Relaxed structures from a DFT study of a single Rh adatom on Rh(111) with Sn in a quarter of its top layer

They can include metastable forms and reference structures, such as a clean host or a free molecule. Learned potentials proposed many of the starting structures, and made any amorphous part.

A clean slab (Rh60Sn4, net moment 4.5 μB), relaxed in r2SCAN+rVV10 with the first 32 atoms held:
64
Lattice="10.7147 0 0 5.3573 9.2792 0 0 0 22.1" pbc="T T F"
Rh 1.34 0.773 2
Rh 4.018 0.773 2
Rh 6.697 0.773 2
Rh 9.376 0.773 2
Rh 2.679 3.093 2
Rh 5.357 3.093 2
Rh 8.036 3.093 2
Rh 10.715 3.093 2
Rh 4.018 5.412 2
Rh 6.697 5.413 2
Rh 9.376 5.412 2
Rh 12.054 5.413 2
Rh 5.357 7.732 2
Rh 8.036 7.732 2
Rh 10.715 7.732 2
Rh 13.393 7.732 2
Rh 2.679 1.546 4.187
Rh 5.357 1.546 4.187
Rh 8.036 1.546 4.187
Rh 10.715 1.546 4.187
Rh 4.018 3.866 4.187
Rh 6.697 3.866 4.187
Rh 9.376 3.866 4.187
Rh 12.054 3.866 4.187
Rh 5.357 6.186 4.187
Rh 8.036 6.186 4.187
Rh 10.715 6.186 4.187
Rh 13.393 6.186 4.187
Rh 6.697 8.506 4.187
Rh 9.376 8.506 4.187
Rh 12.054 8.506 4.187
Rh 14.733 8.506 4.187
Rh 4.018 2.32 6.343
Rh 9.376 2.32 6.343
Rh 6.697 6.959 6.343
Rh 12.054 6.959 6.343
Rh 0.002 0.001 6.35
Rh 2.677 0.001 6.35
Rh 5.359 0.001 6.35
Rh 8.035 0.001 6.35
Rh 1.339 2.318 6.35
Rh 6.697 2.318 6.35
Rh 2.68 4.64 6.35
Rh 5.356 4.64 6.35
Rh 8.037 4.64 6.35
Rh 10.713 4.64 6.35
Rh 4.018 6.957 6.35
Rh 9.376 6.957 6.35
Rh 4.018 0.784 8.503
Rh 9.376 0.784 8.503
Rh 2.688 3.087 8.503
Rh 5.348 3.087 8.503
Rh 8.046 3.087 8.503
Rh 10.705 3.087 8.503
Rh 6.697 5.424 8.503
Rh 12.054 5.424 8.503
Rh 5.367 7.727 8.503
Rh 8.027 7.727 8.503
Rh 10.724 7.727 8.503
Rh 13.384 7.727 8.503
Sn 1.34 0.773 8.889
Sn 6.697 0.773 8.889
Sn 4.018 5.412 8.889
Sn 9.376 5.412 8.889

A clean slab (Rh60Sn4), relaxed in PBEsol with the first 32 atoms held:
64
Lattice="10.692 0 0 5.346 9.2596 0 0 0 22.0534" pbc="T T F"
Rh 1.337 0.771 1.996
Rh 4.01 0.771 1.996
Rh 6.683 0.771 1.996
Rh 9.356 0.771 1.996
Rh 2.673 3.086 1.996
Rh 5.346 3.086 1.996
Rh 8.019 3.086 1.996
Rh 10.692 3.086 1.996
Rh 4.01 5.401 1.996
Rh 6.683 5.401 1.996
Rh 9.356 5.401 1.996
Rh 12.029 5.401 1.996
Rh 5.346 7.716 1.996
Rh 8.019 7.716 1.996
Rh 10.692 7.716 1.996
Rh 13.365 7.716 1.996
Rh 2.673 1.543 4.178
Rh 5.346 1.543 4.178
Rh 8.019 1.543 4.178
Rh 10.692 1.543 4.178
Rh 4.01 3.858 4.178
Rh 6.683 3.858 4.178
Rh 9.356 3.858 4.178
Rh 12.029 3.858 4.178
Rh 5.346 6.173 4.178
Rh 8.019 6.173 4.178
Rh 10.692 6.173 4.178
Rh 13.365 6.173 4.178
Rh 6.683 8.488 4.178
Rh 9.356 8.488 4.178
Rh 12.029 8.488 4.178
Rh 14.702 8.488 4.178
Rh 0.001 0 6.333
Rh 2.673 0 6.333
Rh 5.347 0 6.333
Rh 8.019 0 6.333
Rh 1.337 2.314 6.333
Rh 4.01 2.315 6.332
Rh 6.683 2.314 6.333
Rh 9.356 2.315 6.332
Rh 2.674 4.63 6.333
Rh 5.346 4.63 6.333
Rh 8.02 4.63 6.333
Rh 10.692 4.63 6.333
Rh 4.01 6.944 6.333
Rh 6.683 6.944 6.332
Rh 9.356 6.944 6.333
Rh 12.029 6.944 6.332
Rh 4.01 0.782 8.482
Rh 9.356 0.782 8.482
Rh 2.683 3.081 8.482
Rh 5.337 3.081 8.482
Rh 8.028 3.081 8.482
Rh 10.683 3.081 8.482
Rh 6.683 5.412 8.482
Rh 12.029 5.412 8.482
Rh 5.356 7.711 8.482
Rh 8.01 7.711 8.482
Rh 10.702 7.711 8.482
Rh 13.356 7.711 8.482
Sn 1.337 0.771 8.878
Sn 6.683 0.771 8.878
Sn 4.01 5.401 8.878
Sn 9.356 5.401 8.878

A clean slab (Rh60Sn4), relaxed in RPBE with the first 32 atoms held:
64
Lattice="10.9002 0 0 5.4501 9.4399 0 0 0 22.4828" pbc="T T F"
Rh 1.363 0.786 2.035
Rh 4.088 0.786 2.035
Rh 6.813 0.786 2.035
Rh 9.538 0.786 2.035
Rh 2.725 3.146 2.035
Rh 5.45 3.146 2.035
Rh 8.175 3.146 2.035
Rh 10.9 3.146 2.035
Rh 4.088 5.506 2.035
Rh 6.813 5.506 2.035
Rh 9.538 5.506 2.035
Rh 12.263 5.506 2.035
Rh 5.45 7.866 2.035
Rh 8.175 7.866 2.035
Rh 10.9 7.866 2.035
Rh 13.625 7.866 2.035
Rh 2.725 1.573 4.26
Rh 5.45 1.573 4.26
Rh 8.175 1.573 4.26
Rh 10.9 1.573 4.26
Rh 4.088 3.933 4.26
Rh 6.813 3.933 4.26
Rh 9.538 3.933 4.26
Rh 12.263 3.933 4.26
Rh 5.45 6.293 4.26
Rh 8.175 6.293 4.26
Rh 10.9 6.293 4.26
Rh 13.626 6.293 4.26
Rh 6.813 8.653 4.26
Rh 9.538 8.653 4.26
Rh 12.263 8.653 4.26
Rh 14.988 8.653 4.26
Rh 4.088 2.36 6.45
Rh 9.538 2.36 6.45
Rh 6.813 7.08 6.45
Rh 12.263 7.08 6.45
Rh 0.001 0 6.454
Rh 2.725 0 6.454
Rh 5.451 0 6.454
Rh 8.175 0 6.454
Rh 1.363 2.359 6.454
Rh 6.813 2.359 6.454
Rh 2.726 4.72 6.454
Rh 5.45 4.72 6.454
Rh 8.176 4.72 6.454
Rh 10.9 4.72 6.454
Rh 4.088 7.079 6.454
Rh 9.538 7.079 6.454
Rh 4.088 0.797 8.646
Rh 9.538 0.797 8.646
Rh 2.735 3.141 8.646
Rh 5.441 3.141 8.646
Rh 8.185 3.141 8.646
Rh 10.891 3.141 8.646
Rh 6.813 5.517 8.646
Rh 12.263 5.517 8.646
Rh 5.46 7.861 8.646
Rh 8.166 7.861 8.646
Rh 10.91 7.861 8.646
Rh 13.616 7.861 8.646
Sn 1.363 0.786 9.047
Sn 6.813 0.786 9.047
Sn 4.088 5.506 9.047
Sn 9.538 5.506 9.047
